Relaxed structures: Fm-3m KF(100) on Cmcm La3TaO7(001)

6 cells of KF(100) on 2 of La3TaO7(001), with [011] along [010]; the film is strained by +0.9% and −0.2% in the plane and +0.1% along its normal. The learned potential PET-MAD placed the film on the substrate, for up to three pairs of terminations. DFT then relaxed up to 6 Å on each side of the interface, with the rest of the substrate held and the rest of the film rigid, and the same atoms of each slab alone.

The interface (42 F, 42 K, 30 La, 70 O and 10 Ta atoms), relaxed in r2SCAN+rVV10:
194
Lattice="-4.2081 6.2433 0 -9.2628 -6.2433 0 0 0 50.4" pbc="T T F"
O -7.96 -5.176 7.303
O -8.208 -0.805 7.306
O -1.473 -0.805 7.306
La -9.952 0.588 7.346
La -3.217 0.588 7.346
O -5.433 1.067 7.303
O -8.528 2.657 7.272
O -1.793 2.657 7.272
La -8.605 -3.038 7.355
La -6.077 3.206 7.355
O -6.591 -2.692 8.838
O -11.026 -1.144 8.835
O -4.291 -1.144 8.835
O -4.063 3.551 8.838
La -13.363 -0.158 9.04
La -6.628 -0.158 9.04
Ta -4.654 -3.089 9.104
Ta -2.127 3.154 9.104
O -9.451 -3.385 9.475
O -9.322 1.249 9.471
O -2.587 1.249 9.471
O -6.924 2.858 9.475
O -7.805 -0.982 11.041
O -12.157 0.623 11.046
O -5.421 0.623 11.046
O -5.278 5.261 11.041
La -7.554 -3.319 11.087
O -4.929 -2.681 11.078
La -10.088 -0.487 11.088
La -3.353 -0.487 11.088
La -5.027 2.925 11.087
O -2.401 3.562 11.078
O -9.432 -3.503 12.725
O -9.212 1.186 12.725
O -2.477 1.186 12.725
O -6.905 2.741 12.725
Ta -4.631 -3.122 12.992
La -6.736 0 12.992
La 0 0 12.992
Ta -2.104 3.122 12.992
O -6.566 -2.741 13.259
O -10.994 -1.186 13.259
O -4.259 -1.185 13.259
O -4.039 3.503 13.259
O -8.168 -5.273 14.929
La -8.424 -2.955 14.929
O -8.046 -0.651 14.929
O -1.31 -0.651 14.929
La -10.098 0.456 14.929
La -3.362 0.456 14.929
O -5.641 0.97 14.929
O -8.567 2.717 14.929
O -1.831 2.717 14.929
La -5.897 3.288 14.929
O -6.566 -2.741 16.6
O -10.994 -1.186 16.6
O -4.259 -1.185 16.6
O -4.039 3.503 16.6
Ta -4.631 -3.122 16.866
La -6.736 0 16.866
La 0 0 16.866
Ta -2.104 3.122 16.866
O -9.432 -3.503 17.133
O -9.212 1.186 17.133
O -2.477 1.186 17.133
O -6.905 2.741 17.133
La -7.574 -3.288 18.804
O -4.904 -2.717 18.804
O -7.83 -0.97 18.804
La -10.108 -0.456 18.804
La -3.373 -0.456 18.804
O -12.161 0.651 18.804
O -5.425 0.651 18.804
La -5.047 2.955 18.804
O -2.377 3.527 18.804
O -5.303 5.273 18.804
O -9.453 -3.557 20.52
O -9.14 1.178 20.47
O -2.52 1.165 20.479
O -6.878 2.761 20.537
Ta -4.628 -3.104 20.736
La -6.731 0.051 20.7
Ta -2.122 3.085 20.74
La -4.217 6.232 20.732
O -6.562 -2.828 21.01
O -10.979 -1.218 20.993
O -4.309 -1.164 20.993
O -4.049 3.532 21.009
O -7.952 -0.624 22.617
O -8.189 -5.347 22.716
O -1.323 -0.679 22.702
La -10.087 0.423 22.651
O -5.632 0.969 22.735
O -1.961 2.644 22.682
O -8.577 2.826 22.682
La -8.427 -2.943 22.768
La -3.383 0.365 22.801
La -5.833 3.263 22.797
O -10.38 -1.45 24.123
O -6.613 -2.653 24.374
O -4.444 -1.159 24.531
La -6.809 -0.043 24.48
La -0.106 0.145 24.548
Ta -11.257 -3.102 24.57
Ta -4.693 -3.12 24.568
O -3.78 3.857 24.628
O -9.193 1.178 24.732
O -9.352 -3.799 24.816
O -6.992 2.695 24.839
O -2.366 1.207 24.859
K -7.771 -3.172 26.722
F -5.062 -3.185 26.694
F -10.995 -2.672 26.66
K -10.062 -0.183 26.685
F -7.311 -0.436 26.927
F -12.704 0.38 26.956
K -4.591 -0.764 27.21
K -4.118 4.074 27.297
K -1.916 1.103 27.431
K -6.874 2.292 27.37
F -2.219 -1.391 27.593
F -4.438 1.646 27.622
F -7.958 -3.08 29.708
F -10.035 0.055 29.709
K -5.374 -3.582 29.839
K -7.442 -0.478 29.752
K -12.624 0.559 29.777
K -10.525 -2.518 29.883
F -4.884 -1.02 29.938
K -2.257 -1.494 30.045
F -1.725 1.155 30.003
F -7.031 2.124 29.983
F -3.824 4.227 29.964
K -4.388 1.611 30.059
F -8.438 -5.668 32.566
F -5.35 -3.587 32.566
K -7.946 -3.066 32.566
F -10.542 -2.546 32.566
F -2.262 -1.506 32.566
K -4.858 -0.985 32.566
F -7.454 -0.465 32.566
K -10.05 0.055 32.566
K -1.771 1.096 32.566
F -4.367 1.616 32.566
K -6.962 2.136 32.566
K -3.875 4.217 32.566
K -8.438 -5.668 35.207
K -5.35 -3.587 35.207
F -7.946 -3.066 35.207
K -10.542 -2.546 35.207
K -2.262 -1.506 35.207
F -4.858 -0.985 35.207
K -7.454 -0.465 35.207
F -10.05 0.055 35.207
F -1.771 1.096 35.207
K -4.367 1.616 35.207
F -6.962 2.136 35.207
F -3.875 4.217 35.207
F -8.438 -5.668 37.849
F -5.35 -3.587 37.849
K -7.946 -3.066 37.849
F -10.542 -2.546 37.849
F -2.262 -1.506 37.849
K -4.858 -0.985 37.849
F -7.454 -0.465 37.849
K -10.05 0.055 37.849
K -1.771 1.096 37.849
F -4.367 1.616 37.849
K -6.962 2.136 37.849
K -3.875 4.217 37.849
K -8.428 -5.66 40.492
K -5.341 -3.579 40.492
F -7.945 -3.063 40.504
K -10.532 -2.539 40.492
K -2.253 -1.498 40.492
F -4.857 -0.982 40.504
K -7.445 -0.457 40.492
F -10.049 0.059 40.504
F -1.77 1.1 40.504
K -4.357 1.624 40.492
F -6.962 2.14 40.504
F -3.874 4.221 40.504
F -8.44 -5.669 43.114
F -5.352 -3.588 43.114
K -7.946 -3.066 43.136
F -10.544 -2.548 43.114
F -2.264 -1.507 43.114
K -4.859 -0.985 43.136
F -7.456 -0.466 43.114
K -10.05 0.055 43.136
K -1.771 1.096 43.136
F -4.369 1.615 43.114
K -6.963 2.136 43.136
K -3.875 4.217 43.136

The strained slab of Fm-3m KF(100) alone (42 F and 42 K atoms), relaxed in r2SCAN+rVV10:
84
Lattice="-4.2081 6.2433 0 -9.2628 -6.2433 0 0 0 30.24" pbc="T T F"
F -8.441 -5.67 7.209
F -5.354 -3.589 7.209
K -7.949 -3.069 7.191
F -10.545 -2.549 7.209
F -2.266 -1.508 7.209
K -4.861 -0.988 7.191
F -7.458 -0.468 7.209
K -10.053 0.053 7.191
K -1.774 1.093 7.191
F -4.37 1.613 7.209
K -6.965 2.134 7.191
K -3.878 4.215 7.191
K -8.44 -5.67 9.838
K -5.353 -3.589 9.838
F -7.95 -3.069 9.83
K -10.544 -2.549 9.838
K -2.265 -1.508 9.838
F -4.862 -0.988 9.83
K -7.457 -0.468 9.838
F -10.054 0.053 9.83
F -1.774 1.093 9.83
K -4.369 1.614 9.838
F -6.966 2.134 9.83
F -3.878 4.215 9.83
F -8.44 -5.671 12.479
F -5.352 -3.59 12.479
K -7.948 -3.069 12.479
F -10.544 -2.549 12.479
F -2.265 -1.508 12.479
K -4.861 -0.988 12.479
F -7.457 -0.468 12.479
K -10.052 0.052 12.479
K -1.773 1.093 12.479
F -4.369 1.613 12.479
K -6.965 2.134 12.479
K -3.877 4.215 12.479
K -8.44 -5.671 15.12
K -5.352 -3.59 15.12
F -7.948 -3.069 15.12
K -10.544 -2.549 15.12
K -2.265 -1.508 15.12
F -4.861 -0.988 15.12
K -7.457 -0.468 15.12
F -10.052 0.052 15.12
F -1.773 1.093 15.12
K -4.369 1.613 15.12
F -6.965 2.134 15.12
F -3.877 4.215 15.12
F -8.44 -5.671 17.762
F -5.352 -3.59 17.762
K -7.948 -3.069 17.762
F -10.544 -2.549 17.762
F -2.265 -1.508 17.762
K -4.861 -0.988 17.762
F -7.457 -0.468 17.762
K -10.052 0.052 17.762
K -1.773 1.093 17.762
F -4.369 1.613 17.762
K -6.965 2.134 17.762
K -3.877 4.215 17.762
K -8.431 -5.663 20.405
K -5.343 -3.582 20.405
F -7.948 -3.065 20.417
K -10.535 -2.541 20.405
K -2.256 -1.501 20.405
F -4.86 -0.984 20.417
K -7.447 -0.46 20.405
F -10.052 0.056 20.417
F -1.772 1.097 20.417
K -4.36 1.621 20.405
F -6.964 2.137 20.417
F -3.876 4.218 20.417
F -8.442 -5.672 23.027
F -5.354 -3.591 23.027
K -7.949 -3.069 23.049
F -10.546 -2.55 23.027
F -2.267 -1.51 23.027
K -4.861 -0.988 23.049
F -7.459 -0.469 23.027
K -10.053 0.053 23.049
K -1.774 1.093 23.049
F -4.371 1.612 23.027
K -6.965 2.134 23.049
K -3.878 4.215 23.049

The interface (42 F, 42 K, 30 La, 70 O and 10 Ta atoms), relaxed in r2SCAN+rVV10:
194
Lattice="-4.2081 6.2433 0 -9.2628 -6.2433 0 0 0 50.4" pbc="T T F"
O -9.532 -3.408 7.176
O -9.265 1.31 7.166
O -2.53 1.31 7.166
O -7.004 2.835 7.176
La -13.352 -0.172 7.468
La -6.617 -0.172 7.468
O -6.568 -2.549 7.593
O -11.167 -1.118 7.601
O -4.432 -1.118 7.601
Ta -8.837 3.112 7.578
Ta -2.101 3.112 7.578
O -4.041 3.694 7.593
La -8.291 -3.019 9.19
La -10.086 0.312 9.189
La -3.351 0.312 9.189
La -5.764 3.225 9.19
O -8.174 -5.349 9.266
O -7.965 -0.669 9.26
O -1.229 -0.669 9.26
O -5.647 0.894 9.266
O -8.587 2.718 9.386
O -1.851 2.718 9.386
O -6.55 -2.727 11.031
O -11.006 -1.199 11.026
O -4.271 -1.199 11.026
O -4.023 3.517 11.031
La -6.71 -0.038 11.277
Ta -8.818 3.091 11.33
Ta -2.082 3.091 11.33
La -4.183 6.205 11.277
O -9.42 -3.518 11.529
O -9.203 1.169 11.534
O -2.468 1.169 11.534
O -6.893 2.725 11.529
La -7.574 -3.288 13.217
O -4.904 -2.717 13.217
O -7.83 -0.97 13.217
La -10.108 -0.456 13.217
La -3.373 -0.456 13.217
O -12.161 0.651 13.217
O -5.425 0.651 13.217
La -5.047 2.955 13.217
O -2.377 3.527 13.217
O -5.303 5.273 13.217
O -9.432 -3.503 14.887
O -9.212 1.186 14.887
O -2.477 1.186 14.887
O -6.905 2.741 14.887
Ta -4.631 -3.122 15.154
La -6.736 0 15.154
La 0 0 15.154
Ta -2.104 3.122 15.154
O -6.566 -2.741 15.421
O -10.994 -1.186 15.421
O -4.259 -1.185 15.421
O -4.039 3.503 15.421
O -8.168 -5.273 17.091
La -8.424 -2.955 17.091
O -8.046 -0.651 17.091
O -1.31 -0.651 17.091
La -10.098 0.456 17.091
La -3.362 0.456 17.091
O -5.641 0.97 17.091
O -8.567 2.717 17.091
O -1.831 2.717 17.091
La -5.897 3.288 17.091
O -6.566 -2.741 18.762
O -10.994 -1.186 18.762
O -4.259 -1.185 18.762
O -4.039 3.503 18.762
Ta -4.631 -3.122 19.028
La -6.736 0 19.028
La 0 0 19.028
Ta -2.104 3.122 19.028
O -9.432 -3.503 19.295
O -9.212 1.186 19.295
O -2.477 1.186 19.295
O -6.905 2.741 19.295
La -7.525 -3.326 20.941
La -10.081 -0.505 20.936
La -3.361 -0.492 20.935
La -5.033 2.922 20.945
O -2.439 3.55 20.947
O -4.89 -2.668 20.95
O -7.787 -0.968 20.984
O -12.178 0.613 20.985
O -5.403 0.633 20.985
O -5.3 5.234 20.971
O -9.452 -3.272 22.479
O -9.382 1.285 22.497
O -2.441 1.211 22.583
O -6.923 2.747 22.649
Ta -11.364 -3.1 22.908
Ta -4.642 -3.108 22.943
La -4.152 6.046 22.94
La -6.595 -0.129 22.971
O -6.588 -2.652 23.169
O -4.258 -1.152 23.199
O -11.077 -1.131 23.165
O -4.059 3.477 23.221
La -8.525 -2.99 24.636
La -10.054 0.522 24.627
O -8.08 -5.221 24.675
O -8.161 -0.73 24.695
La -3.171 0.628 24.721
O -10.964 -3.528 24.759
O -8.644 2.625 24.791
La -6.099 3.159 24.807
O -1.472 -0.836 24.862
O -5.415 1.031 24.904
K -9.11 -5.928 26.934
F -10.34 0.066 27.12
F -8.364 -3.037 27.153
K -11.137 -2.591 27.225
K -7.573 -0.319 27.193
K -5.596 -3.483 27.309
F -2.424 1.049 27.263
F -4.457 3.928 27.329
F -7.238 2.315 27.447
K -2.658 -1.456 27.66
F -5.141 -1.053 27.652
K -4.894 1.455 27.659
F -8.891 -5.735 29.892
K -8.376 -3.115 29.869
K -10.482 0.013 29.887
F -5.785 -3.651 30.006
F -10.976 -2.588 29.955
F -7.887 -0.491 29.978
K -2.175 1.084 30.04
K -4.284 4.173 30.047
K -7.409 2.096 30.083
F -2.666 -1.524 30.154
K -5.318 -1.058 30.152
F -4.788 1.571 30.164
K -8.867 -5.713 32.685
K -5.779 -3.632 32.685
F -8.375 -3.112 32.685
K -10.971 -2.591 32.685
K -2.692 -1.551 32.685
F -5.288 -1.031 32.685
K -7.883 -0.51 32.685
F -10.479 0.01 32.685
F -2.2 1.05 32.685
K -4.796 1.571 32.685
F -7.392 2.091 32.685
F -4.304 4.172 32.685
F -8.867 -5.713 35.327
F -5.779 -3.632 35.327
K -8.375 -3.112 35.327
F -10.971 -2.591 35.327
F -2.692 -1.551 35.327
K -5.288 -1.031 35.327
F -7.883 -0.51 35.327
K -10.479 0.01 35.327
K -2.2 1.05 35.327
F -4.796 1.571 35.327
K -7.392 2.091 35.327
K -4.304 4.172 35.327
K -8.867 -5.713 37.968
K -5.779 -3.632 37.968
F -8.375 -3.112 37.968
K -10.971 -2.591 37.968
K -2.692 -1.551 37.968
F -5.288 -1.031 37.968
K -7.883 -0.51 37.968
F -10.479 0.01 37.968
F -2.2 1.05 37.968
K -4.796 1.571 37.968
F -7.392 2.091 37.968
F -4.304 4.172 37.968
F -8.866 -5.709 40.623
F -5.779 -3.628 40.623
K -8.366 -3.104 40.611
F -10.97 -2.588 40.623
F -2.691 -1.547 40.623
K -5.278 -1.023 40.611
F -7.883 -0.507 40.623
K -10.47 0.018 40.611
K -2.191 1.058 40.611
F -4.795 1.575 40.623
K -7.382 2.099 40.611
K -4.295 4.18 40.611
F -8.377 -3.113 43.234
F -5.29 -1.032 43.234
F -10.481 0.009 43.234
F -2.202 1.049 43.234
F -7.394 2.09 43.234
F -4.306 4.171 43.234
K -8.867 -5.713 43.255
K -5.78 -3.632 43.255
K -10.972 -2.591 43.255
K -2.692 -1.551 43.255
K -7.884 -0.51 43.255
K -4.796 1.571 43.255
